Relaxed structures: IrTl on amorphous Al2O3

The learned potential PET-MAD made the oxide and the electrode by melting and quenching. DFT then relaxed the atoms toward forces of 0.1 eV/Å.

A periodic stack of oxide and electrode (Al58Ir29O87Tl28), relaxed in r2SCAN:
202
Lattice="10.5 0 0 0 10.5 0 0 0 28.6538" pbc="T T T"
O 8.214 2.312 0.128
O 0.103 6.624 0.307
Al 0.91 2.972 0.354
O 8.333 5.713 0.445
O 5.692 6.637 0.441
O 8.118 8.25 0.388
Al 7.755 10.075 0.484
O 3.65 10.157 0.515
O 2.701 2.499 0.567
Al 4.032 1.296 0.655
O 10.005 3.916 1.038
O 1.085 9.389 1.039
Al 4.384 5.667 1.085
Al 6.716 7.724 1.303
O 0.317 1.444 1.382
O 2.78 6.28 1.398
O 6.256 9.348 1.524
Al 9.759 5.566 1.645
Al 8.488 2.274 1.887
O 7.897 0.574 1.99
O 5.156 1.411 2.015
O 7.157 3.415 2.435
O 5.091 4.941 2.482
Al 1.342 9.467 2.749
Al 6.226 0.079 2.761
O 0.437 6.179 2.863
O 6.706 6.974 2.899
Al 6.989 5.123 3.046
Al 2.121 6.462 3.001
Al 0.329 1.264 3.16
Al 5.741 2.604 3.169
O 9.531 2.469 3.346
O 8.729 5.467 3.25
O 2.029 0.478 3.401
O 10.247 10.015 3.456
O 2.088 8.119 3.665
O 2.665 5.164 4.032
O 6.509 1.286 4.135
O 5.393 9.422 4.061
O 4.41 3.115 4.204
Al 4.483 4.915 4.166
Al 5.934 7.729 4.277
Al 9.952 6.124 4.351
O 6.354 4.708 4.671
O 4.61 6.643 4.756
O 0.723 1.927 5.025
Al 9.868 3.048 4.984
O 10.284 7.689 5.149
Al 9.932 9.469 5.101
Al 1.954 0.716 5.175
O 0.14 4.687 5.253
Al 1.789 8.178 5.501
Al 4.672 10.028 5.611
Al 1.922 4.892 5.667
O 6.983 7.801 5.67
O 3.599 0.964 5.765
Al 7.155 1.3 5.775
O 8.35 2.733 5.829
O 1.082 9.787 5.805
Al 4.241 2.647 5.908
O 8.549 10.269 5.852
Al 7.065 3.993 6.142
O 3.544 8.733 6.07
O 2.213 6.589 6.239
O 3.099 3.859 6.376
Al 3.975 7.026 6.402
O 5.934 2.628 6.457
O 6.128 10.437 6.542
Al 7.4 9.208 6.71
O 7.68 5.271 7.075
Al 6.881 6.775 7.273
O 5.16 6.633 7.533
O 7.527 8.205 8.09
Tl 0.168 4.366 9.259
Tl 6.949 3.513 9.62
Tl 5.461 8.191 9.961
Tl 9.858 0.965 10.069
Tl 2.869 6.052 10.217
Tl 2.535 10.004 10.546
Tl 2.839 2.723 10.636
Tl 8.031 6.2 10.751
Tl 0.286 7.631 11.191
Tl 6.101 1.256 11.423
Ir 9.158 3.49 11.506
Tl 7.995 9.018 12.013
Tl 5.362 5.081 12.09
Ir 0.794 4.871 12.303
Ir 0.642 2.302 12.543
Ir 0.349 10.131 12.557
Ir 8.746 1.156 12.894
Ir 2.552 8.57 13.069
Tl 5.033 9.547 13.064
Ir 2.73 0.796 13.226
Ir 7.186 3.268 13.203
Ir 2.994 6.169 13.15
Ir 8.89 5.277 13.325
Ir 2.83 3.446 13.419
Ir 0.459 7.111 14.007
Ir 4.946 2.286 14.091
Ir 5.662 7.074 14.283
Ir 8.287 7.476 14.532
Ir 9.49 3.04 14.627
Ir 9.21 9.946 14.745
Ir 4.5 4.838 14.911
Ir 1.167 1.766 15.031
Ir 1.297 9.738 14.975
Ir 1.723 5.063 15.118
Ir 7.483 1.441 15.162
Ir 6.734 9.457 15.196
Ir 7.061 5.084 15.261
Ir 9.708 5.417 15.737
Tl 3.267 7.617 15.853
Tl 4.266 0.252 15.999
Ir 3.167 2.91 16.156
Ir 5.833 3.063 16.37
Tl 10.417 7.977 16.736
Ir 0.56 3.435 16.83
Ir 8.373 3.339 16.989
Tl 6.588 7.446 17.012
Tl 10.003 0.81 17.252
Tl 2.769 5.214 17.78
Tl 6.899 0.735 17.962
Tl 2.13 9.91 18.15
Tl 6.488 4.854 18.625
Tl 9.923 5.527 18.629
Tl 4.382 2.487 18.844
Tl 8.742 8.859 19.247
Tl 4.24 7.409 19.411
Tl 1.441 2.705 19.517
Tl 8.762 2.861 19.724
O 1.665 5.813 21.238
O 5.347 1.306 21.284
O 9.251 7.295 21.342
O 4.427 4.202 21.793
Al 0.203 6.492 21.928
O 6.324 6.675 22.041
O 6.951 3.74 22.051
O 6.812 9.045 22.142
Al 2.978 5.178 22.171
Al 6.026 0.079 22.293
Al 7.867 7.625 22.314
Al 8.714 3.749 22.426
Al 5.865 5.054 22.417
Al 5.41 2.592 22.451
O 9.987 5.011 22.81
Al 5.186 7.973 22.824
O 3.64 6.795 22.945
O 4.531 9.691 22.985
O 0.778 7.56 23.277
O 6.643 1.272 23.459
O 2.211 4.277 23.527
O 4.158 2.093 23.867
O 8.767 3.074 23.986
O 8.459 7.425 24
Al 3.814 0.273 24.148
O 5.587 4.7 24.092
Al 0.536 4.618 24.231
Al 2.272 7.045 24.23
O 5.799 7.635 24.443
Al 2.441 2.725 24.532
O 2.149 0.765 24.573
Al 7.694 1.954 24.69
Al 10.09 7.494 24.804
O 0.751 3.063 25.036
Al 5.188 6.058 25.004
O 2.576 8.64 25.148
O 0.798 6.13 25.163
O 10.312 9.275 25.334
O 3.539 6.328 25.53
Al 7.372 7.568 25.45
Al 1.432 9.956 25.546
O 4.705 0.334 25.688
O 8.977 1.194 25.721
Al 4.802 2.112 25.848
O 7.362 9.325 25.921
O 6.533 2.33 25.98
O 3.326 3.068 26.065
Al 10.043 2.6 26.224
O 6.427 6.232 26.309
Al 8.964 10.022 26.289
O 8.991 7.316 26.429
Al 3.533 7.809 26.437
Al 5.83 9.882 26.695
O 9.311 4.042 26.787
O 4.898 8.524 27.096
O 1.527 10.145 27.298
O 0.433 1.956 27.62
Al 6.659 2.209 27.819
Al 3.279 3.5 27.797
Al 5.988 5.476 27.779
O 2.443 7.591 27.807
O 6.638 0.358 27.941
O 4.79 2.174 27.877
O 6.772 4.003 28.013
O 9.282 10.197 28.038
O 1.723 4.446 28.13
O 4.296 4.911 28.15
Al 9.094 7.078 28.149
Al 8.559 4.042 28.32
Al 0.335 0.371 28.545
Al 1.716 6.146 28.518
Al 2.405 9.225 28.534

A periodic stack of oxide and electrode (Al58Ir29O87Tl28), relaxed in r2SCAN:
202
Lattice="10.5 0 0 0 10.5 0 0 0 28.4476" pbc="T T T"
O 1.859 1.745 0.21
O 6.638 2.451 0.178
O 6.32 7.521 0.442
Al 1.658 7.927 0.648
O 1.678 9.774 0.585
Al 7.76 1.181 0.74
O 3.588 7.995 0.891
Al 10.299 9.92 0.861
O 4.613 3.621 0.981
Al 6.44 4.131 1.041
O 10.28 3.128 1.132
Al 0.901 4.609 1.188
O 1.729 6.312 1.431
Al 1.908 0.755 1.628
O 0.018 8.239 1.587
O 9.856 5.34 1.89
O 6.133 5.541 2.212
Al 6.671 7.202 2.186
O 8.143 0.594 2.303
O 0.334 0.434 2.362
Al 3.641 3.276 2.413
O 7.466 3.569 2.366
Al 9.2 3.758 2.377
O 2.132 4.181 2.568
Al 9.96 6.931 2.604
Al 3.951 8.203 2.599
O 3.175 1.52 2.704
O 8.246 7.3 3.007
O 5.661 8.448 2.986
Al 2.143 5.885 3.075
Al 9.458 0.926 3.379
O 3.599 6.725 3.539
O 3.108 9.434 3.564
O 9.549 2.685 3.753
O 4.661 3.741 3.794
Al 6.52 4.483 3.777
O 0.701 6.499 3.866
Al 3.654 0.569 4.12
O 5.397 0.42 4.546
O 8.459 5.06 4.45
Al 5.886 9.195 4.649
O 6.234 6.095 4.751
Al 7.938 6.778 4.783
O 9.335 0.108 4.934
O 6.94 3.137 5.005
Al 8.701 3.462 5.131
Al 4.575 6.559 5.093
O 7.353 8.546 5.273
Al 3.796 3.735 5.389
Al 2.851 8.956 5.423
O 2.244 2.912 5.452
O 4.543 8.309 5.507
O 9.437 7.381 5.647
O 2.882 0.22 5.716
Al 6.091 1.743 5.698
Al 0.544 6.597 5.665
Al 8.963 9.082 5.856
O 3.783 5.338 5.961
O 1.7 7.869 5.984
O 4.535 2.362 6.28
O 9.625 2.629 6.4
O 0.548 5.027 6.368
Al 8.981 0.957 6.629
Al 0.837 3.336 6.577
O 7.259 0.996 6.659
Al 2.893 1.666 6.836
O 9.396 9.9 7.331
O 1.536 2.24 7.752
Tl 2.916 6.109 8.626
Tl 1.079 9.464 8.638
Tl 6.081 9.058 8.676
Tl 4.114 1.706 9.663
Tl 6.645 3.631 9.771
Tl 8.812 1.11 10.156
Tl 7.542 6.887 10.422
Tl 0.56 6.95 10.755
Tl 3.555 8.727 10.834
Tl 2.126 3.934 10.998
Tl 1.239 0.661 11.294
Tl 9.496 3.916 11.418
Tl 4.722 5.889 11.435
Tl 6.264 10.156 11.657
Ir 4.875 2.928 12.048
Tl 9.313 9.14 12.334
Ir 6.928 4.62 12.589
Ir 7.185 2.024 12.84
Ir 8.884 6.345 12.76
Ir 2.661 2.037 13.15
Ir 0.858 5.626 13.153
Ir 2.895 9.89 13.276
Ir 3.013 7.182 13.447
Ir 3.293 4.575 13.631
Ir 4.972 1.002 13.825
Tl 9.687 1.833 13.853
Ir 5.18 8.777 14.018
Ir 5.423 6.141 14.305
Ir 7.451 0.025 14.56
Ir 5.665 3.5 14.623
Ir 7.604 7.981 14.564
Ir 1.266 3.435 14.8
Ir 7.834 5.357 14.887
Ir 10.01 6.931 15.024
Ir 1.475 0.714 15.077
Ir 1.639 8.608 15.1
Ir 9.748 9.471 15.094
Ir 1.86 5.967 15.531
Ir 3.509 2.305 15.842
Ir 3.711 10.14 15.82
Ir 3.982 7.552 16.002
Ir 10.005 4.638 16.141
Ir 4.129 4.874 16.219
Ir 5.833 1.284 16.296
Tl 8.052 2.816 16.375
Ir 6.141 9.15 16.444
Tl 6.421 6.115 17.282
Tl 10.413 0.599 17.373
Tl 8.836 8.034 17.515
Tl 1.682 3.427 17.728
Tl 2.444 6.517 18.193
Tl 3.221 0.661 18.305
Tl 5.257 3.285 18.348
Tl 7.451 0.276 18.46
Tl 4.771 8.454 18.849
Tl 9.79 5.176 18.951
Al 2.839 0.581 21.112
O 4.177 1.88 21.246
Tl 1.494 6.864 21.154
O 7.295 8.494 21.295
O 7.066 0.971 21.431
O 1.66 9.821 21.375
O 9.514 3.4 21.634
O 1.784 2.046 21.748
O 4.101 4.56 21.734
O 9.485 0.655 21.751
Al 8.439 2.076 21.922
Al 8.116 9.9 21.905
Al 5.413 0.956 22.048
O 4.278 10.062 21.981
Al 3.231 3.116 22.102
Al 6.902 7.219 22.349
Al 0.269 10.102 22.305
Al 0.546 3.15 22.392
O 5.073 7.234 22.436
O 9.614 8.806 22.645
O 6.815 5.362 22.677
O 1.708 4.438 22.758
Al 5.011 5.499 22.761
Al 4.196 8.661 22.997
O 7.888 2.604 23.584
O 5.614 1.477 23.696
O 7.741 10.156 23.668
Al 7.728 4.367 23.874
O 3.461 2.96 23.963
O 7.503 7.5 23.987
O 0.631 0.001 24.057
O 2.769 8.609 24.107
O 0.21 2.754 24.153
Al 2.74 4.548 24.182
Al 8.792 8.74 24.247
O 4.297 5.441 24.441
O 5.14 8.998 24.493
Al 7.242 1.134 24.555
O 9.147 4.969 24.761
Al 1.27 9.085 24.892
Al 4.59 2.031 25.046
Al 10.466 1.282 25.067
O 10.293 8.176 25.201
Al 0.062 4.1 25.276
Al 6.453 8.148 25.256
O 6.821 4.483 25.444
O 1.624 4.976 25.501
Al 3.717 9.467 25.518
O 3.539 0.746 25.649
O 8.842 0.882 25.64
O 6.125 1.155 26.011
Al 5.168 5.118 26.011
O 7.825 8.946 25.999
O 6.032 6.819 26.397
O 2.101 9.495 26.401
O 0.93 1.542 26.491
O 4.609 3.397 26.454
Al 8.315 4.675 26.508
O 9.706 3.57 26.789
Al 10.109 7.649 26.879
O 4.779 9.034 26.98
Al 8.553 10.267 27.037
Al 2.124 5.593 27.139
O 8.859 6.419 27.064
Al 2.411 0.705 27.175
O 3.859 6.05 27.214
Al 5.601 0.087 27.314
O 1.194 7.109 27.493
Al 7.255 6.676 27.691
O 9.716 9.103 27.77
Al 0.256 2.469 27.968
Al 4.929 2.585 28.013
O 1.469 4.281 28.037
O 7.122 4.942 28.024
Al 4.67 7.531 27.951
O 4.256 0.963 28.082
O 7.117 10.365 28.16
O 9.424 0.954 28.374

A periodic stack of oxide and electrode (Al58Ir29O87Tl28), relaxed in r2SCAN:
202
Lattice="10.5 0 0 0 10.5 0 0 0 28.7943" pbc="T T T"
O 8.283 8.665 0.094
O 10.45 0.2 0.234
O 5.794 0.469 0.385
O 7.996 2.034 0.399
O 5.653 7.762 0.36
Al 6.521 9.27 0.446
Al 6.411 6.249 0.701
Al 9.312 7.432 0.844
Al 9.498 1.361 1.011
Al 3.352 6.303 1.353
Al 2.065 1.787 1.451
O 4.998 5.449 1.549
Al 1.775 9.032 1.509
O 7.93 6.6 1.687
Al 6.87 1.203 1.771
O 0.308 7.894 1.786
O 0.341 2.151 1.964
O 2.914 3.125 2.046
O 2.166 0.156 2.239
O 3.106 7.964 2.206
O 6.742 9.854 2.227
O 5.96 2.589 2.286
O 2.088 5.57 2.392
O 8.619 1.054 2.567
Al 5.402 4.133 2.79
Al 0.852 6.65 3.032
Al 2.454 4.032 3.429
O 9.836 5.787 3.426
Al 8.065 6.188 3.39
Al 9.98 1.633 3.482
O 6.857 4.86 3.709
Al 6.666 9.206 3.832
Al 2.214 0.574 3.986
O 4.099 4.557 3.971
Al 3.413 8.109 4.037
O 7.888 7.85 4.092
O 5.277 8.165 4.22
O 1.518 7.694 4.293
O 0.456 0.4 4.377
O 2.586 2.242 4.45
O 9.617 2.966 4.516
O 1.332 4.724 4.72
O 3.212 9.811 4.656
Al 10.034 4.675 4.866
O 6.683 10.498 5.15
Al 6.931 4.499 5.511
O 8.487 5.675 5.514
O 3.613 6.943 5.507
O 5.378 2.862 5.581
Al 4.101 5.255 5.574
Al 8.412 7.499 5.755
Al 3.655 2.509 5.866
Al 5.319 7.511 5.95
Al 1.094 7.755 6.022
O 9.875 8.441 5.96
Al 0.021 10.147 5.98
Al 6.554 1.672 6.141
O 5.731 5.693 6.106
Al 9.42 2.571 6.321
O 7.719 3.052 6.265
O 3.141 4.122 6.548
Al 3.274 9.972 6.49
Al 1.472 4.741 6.596
O 6.998 8.09 6.609
O 1.564 9.397 6.598
O 9.622 0.915 6.666
O 10.399 3.97 6.666
O 3.434 1.125 6.815
O 4.718 9.004 6.836
Al 6.344 9.747 6.826
O 1.173 6.376 6.99
O 6.535 0.744 7.6
Tl 0.483 1.936 9.429
Tl 2.612 9.92 9.517
Tl 4.304 7.108 9.812
Tl 0.051 7.901 9.751
Tl 5.769 4.191 9.964
Tl 1.939 4.846 9.97
Tl 7.502 8.05 10.39
Tl 8.016 1.794 10.462
Tl 9.078 5.024 10.621
Tl 5.447 0.021 10.957
Tl 3.235 2.236 11.215
Ir 2.039 8.328 11.781
Ir 1.029 0.386 11.873
Ir 0.446 3.082 12.172
Ir 0.526 6.222 12.203
Ir 3.195 6.035 12.275
Ir 6.124 6.22 12.298
Ir 4.598 8.316 12.546
Ir 10.084 8.821 12.713
Ir 5.075 3.885 12.78
Ir 9.282 0.874 12.966
Ir 8.451 6.777 12.991
Ir 7.567 9.443 12.96
Ir 6.688 1.456 13.16
Ir 2.978 10.309 13.341
Tl 8.12 3.795 13.371
Ir 2.593 3.859 13.611
Ir 4.244 1.914 14.107
Ir 0.977 1.729 14.248
Ir 0.216 4.548 14.267
Ir 2.662 7.81 14.267
Ir 5.375 10.074 14.264
Ir 4.658 5.92 14.364
Ir 0.162 7.148 14.625
Ir 6.415 7.704 14.674
Ir 0.858 9.735 14.948
Ir 2.347 5.551 15.613
Tl 8.67 9.61 15.661
Tl 8.428 6.01 15.841
Ir 3.382 9.84 15.957
Tl 6.516 1.767 16.055
Tl 9.65 2.595 16.154
Tl 2.682 2.779 16.339
Ir 4.296 7.467 16.365
Tl 5.265 4.552 16.716
Ir 1.672 7.891 16.7
Ir 6.027 9.564 16.683
Tl 1.097 0.2 17.672
Tl 0.803 5.431 17.858
Tl 6.392 7.043 18.175
Tl 4.295 0.65 18.397
Tl 9.949 8.181 18.447
Tl 8.337 4.238 18.711
Tl 3.184 8.137 19.022
Tl 7.242 9.836 19.072
Tl 1.991 2.819 19.456
Tl 4.394 5.433 20.479
Al 8.158 9.981 21.607
O 9.863 9.128 21.655
O 9.174 0.968 21.803
O 2.083 10.043 22.028
O 6.34 6.063 22.067
O 2.811 6.751 22.102
O 1.045 1.888 22.24
Al 0.236 0.088 22.3
O 4.322 1.398 22.349
Al 7.885 2.126 22.267
O 6.576 3.378 22.297
O 9.157 6.106 22.345
O 4.791 8.876 22.297
O 6.883 0.612 22.383
O 3.561 4.026 22.521
Al 2.936 8.477 22.454
Al 2.599 1.158 22.628
O 8.98 3.5 22.55
Al 7.707 4.983 22.587
Al 9.291 7.806 22.639
O 7.62 8.534 22.633
Al 6.074 7.639 22.732
Al 5.325 0.003 22.864
Al 4.936 3.051 22.916
Al 0.148 3.196 23.078
Al 2.573 5.342 23.205
O 0.82 4.818 23.392
O 10.236 7.569 24.144
O 0.238 10.283 24.058
Al 9.879 5.796 24.157
O 2.595 8.391 24.193
O 7.956 5.412 24.348
O 2.566 1.333 24.381
O 5.63 7.404 24.465
O 5.191 2.685 24.648
O 5.058 10.406 24.586
O 10.497 2.576 24.724
O 3.249 5.692 24.762
Al 3.796 7.291 24.976
Al 0.86 8.7 25.112
Al 0.964 0.995 25.176
Al 4.074 1.374 25.295
Al 6.741 6.258 25.333
O 10.157 5.309 25.932
Al 5.004 3.699 26.136
O 1.6 10.064 26.131
O 5.718 5.208 26.171
Al 5.23 9.58 26.177
Al 10.348 3.429 26.315
O 3.459 2.887 26.359
O 1.468 7.383 26.431
O 7.9 6.938 26.526
O 4.121 8.201 26.496
O 9.857 9.149 26.634
O 4.392 0.492 26.822
O 0.73 1.811 26.861
O 6.737 9.432 26.999
O 8.742 3.644 27.08
Al 8.271 8.611 27.085
Al 8.708 5.498 27.276
Al 2.146 2.715 27.445
Al 0.967 5.942 27.354
O 1.183 4.171 27.486
Al 2.73 7.953 27.542
O 5.743 2.826 27.609
Al 0.608 10.031 27.587
Al 4.715 1.454 28.231
Al 7.366 3.303 28.158
O 9.94 6.317 28.358
O 7.312 5.061 28.505
O 2.617 6.466 28.527
O 1.958 9.152 28.569
O 2.939 1.746 28.693

A periodic stack of oxide and electrode (Al58Ir29O87Tl28), relaxed in r2SCAN:
202
Lattice="10.5 0 0 0 10.5 0 0 0 28.1983" pbc="T T T"
O 8.002 0.213 0.186
O 7.797 2.78 0.446
Al 4.683 4.976 0.496
Al 7.439 6.899 0.609
O 5.092 3.222 0.742
O 5.677 6.359 0.769
O 2.955 5.161 0.966
O 3.538 8.311 0.966
O 4.351 0.575 1.171
Al 1.924 7.453 1.222
O 0.486 6.226 1.325
Al 2.748 10.028 1.312
Al 0.493 1.975 1.352
O 6.741 8.435 1.584
Al 6.65 3.012 1.719
Al 8.233 0.556 1.849
O 1.321 3.392 1.873
Al 5.068 7.829 1.915
O 1.871 0.995 1.96
O 1.303 8.992 2.011
O 8.257 6.624 2.197
O 9.577 1.649 2.363
O 6.713 1.299 2.5
Al 1.898 4.995 2.494
O 9.025 9.6 2.453
Al 9.856 6.181 2.736
Al 5.114 0.537 2.848
O 6.484 4.271 2.863
O 2.453 6.723 2.876
Al 7.964 8.261 2.884
O 4.768 9.314 3.019
Al 2.43 2.368 3.093
Al 0.122 9.141 3.363
O 3.05 4.037 3.537
O 5.255 6.926 3.59
O 3.952 1.583 3.708
O 0.367 5.089 3.668
O 9.746 7.637 3.818
Al 9.993 1.527 4.049
Al 6.323 5.486 4.098
O 1.148 2.05 4.322
Al 2.912 7.233 4.481
O 7.332 8.489 4.537
Al 5.535 8.751 4.552
O 10.185 10.361 4.595
O 5.676 0.143 4.937
O 8.588 2.046 4.991
O 7.766 5.917 4.98
O 1.559 8.42 4.955
Al 3.618 4.387 5.178
Al 0.723 5.12 5.4
Al 8.712 7.305 5.38
Al 4.263 1.47 5.498
O 5.325 4.761 5.497
O 2.471 5.747 5.462
O 4.027 8.329 5.475
Al 7.023 1.149 5.648
O 3.153 2.924 6.027
O 2.834 0.521 6.129
Al 1.56 2.052 6.073
O 10.275 6.364 6.129
O 5.751 2.243 6.197
O 0.41 3.613 6.233
Al 2.699 9.29 6.2
Al 9.502 10.346 6.278
Al 9.336 2.793 6.523
Al 0.591 7.855 6.482
O 9.497 8.612 6.479
O 7.937 0.305 6.812
O 10.496 1.283 6.795
Al 6.265 3.848 6.841
O 7.959 3.572 7.139
O 1.778 8.578 7.492
Tl 6.228 7.824 7.944
Tl 1.129 4.993 9.372
Tl 7.537 0.03 9.544
Tl 0.685 1.453 9.479
Tl 5.647 4.331 9.52
Tl 3.709 6.825 9.477
Tl 8.05 6.444 10.044
Tl 0.569 9.011 10.16
Tl 3.661 9.899 10.491
Tl 3.203 2.337 10.915
Tl 8.798 2.623 11.003
Ir 2.104 7.179 11.675
Ir 3.294 4.896 11.846
Ir 10.02 7.074 11.796
Tl 5.846 7.972 11.999
Tl 6.067 1.509 12.124
Ir 0.553 4.686 12.093
Ir 5.995 5.133 12.098
Tl 8.565 9.464 12.413
Ir 8.569 4.938 12.469
Ir 3.436 8.907 13.13
Tl 0.819 0.53 13.324
Ir 2.026 3.09 13.464
Ir 3.726 0.978 13.666
Ir 4.612 3.546 13.709
Ir 9.903 3.006 13.752
Ir 0.96 8.339 13.848
Ir 1.904 5.829 13.931
Ir 4.404 6.269 13.855
Ir 7.214 3.372 14.135
Ir 9.274 6.901 14.176
Ir 6.909 6.006 14.384
Ir 7.241 8.564 14.784
Ir 5.063 9.627 14.959
Tl 8.341 0.923 15.097
Ir 5.624 1.667 15.303
Ir 8.998 4.742 15.477
Ir 2.943 7.98 15.503
Ir 9.626 9.037 15.59
Ir 0.92 4.107 15.662
Ir 3.245 2.819 15.786
Ir 5.498 4.299 16.033
Ir 0.61 6.716 15.998
Ir 3.142 5.469 16.191
Ir 5.335 7.064 16.188
Tl 2.533 0.095 16.256
Tl 0.162 1.86 17.159
Tl 8.122 6.836 17.285
Tl 6.146 9.594 17.482
Tl 7.707 3.404 17.569
Tl 4.71 2.058 18.101
Tl 0.044 8.573 18.197
Tl 3.099 7.651 18.256
Tl 1.627 4.512 18.482
Tl 5.261 5.413 18.804
Tl 8.506 0.411 19.129
Tl 4.926 9.262 20.493
O 9.366 6.03 20.563
O 10.426 0.614 21.188
O 2.818 0.39 21.382
Al 10.088 7.317 21.473
O 1.133 8.307 21.626
Al 8.903 4.801 21.668
Al 1.233 10.118 21.659
O 7.719 1.768 21.761
O 10.034 3.417 21.936
Al 9.415 1.697 22.035
O 7.2 4.456 21.973
O 4.815 2.907 22.105
Al 3.404 1.784 22.214
O 8.948 8.269 22.346
Al 6.563 2.858 22.403
O 2.444 3.279 22.543
O 0.7 5.984 22.478
O 6.138 7.328 22.466
Al 0.956 4.178 22.691
O 3.291 5.899 22.946
Al 1.993 7.229 22.885
Al 3.983 4.24 23.1
O 3.474 8.348 23.07
Al 7.077 5.883 23.241
Al 7.446 8.45 23.164
O 8.847 5.585 23.344
Al 4.655 7.001 23.473
O 1.389 10.31 23.482
O 5.521 5.16 23.738
O 6.898 9.972 23.675
O 3.901 0.939 23.79
O 9.371 1.149 23.79
Al 3.081 9.87 23.843
O 6.475 2.207 24.171
Al 7.659 0.851 24.32
Al 10.302 6.056 24.32
O 0.59 4.393 24.398
O 1.075 7.409 24.54
Al 0.283 0.532 24.63
O 7.362 7.31 24.554
O 4.119 3.563 24.812
Al 4.844 1.963 24.905
O 4.761 6.9 25.302
O 0.949 1.929 25.545
O 3.016 9.256 25.506
Al 4.977 5.072 25.556
Al 0.185 3.524 25.849
O 9.65 5.952 25.962
Al 6.373 7.398 26.01
Al 1.415 8.446 25.999
O 7.916 0.603 26.07
O 0.498 10.001 26.056
O 8.968 3.286 26.299
O 6.614 5.38 26.297
O 4.67 1.181 26.532
Al 8.284 4.938 26.626
O 5.658 9.172 26.626
Al 4.079 9.92 26.742
Al 1.337 0.97 27.039
O 4.023 4.778 27.038
O 0.868 4.521 27.195
Al 7.308 9.71 27.15
O 7.611 7.928 27.28
Al 8.562 1.774 27.425
O 1.206 7.464 27.495
O 2.569 2.415 27.718
Al 2.468 4.181 27.739
Al 10.461 6.087 27.673
O 2.566 10.324 27.718
O 10.403 1.542 27.96
Al 4.204 1.868 28.164
O 8.703 5.681 28.166
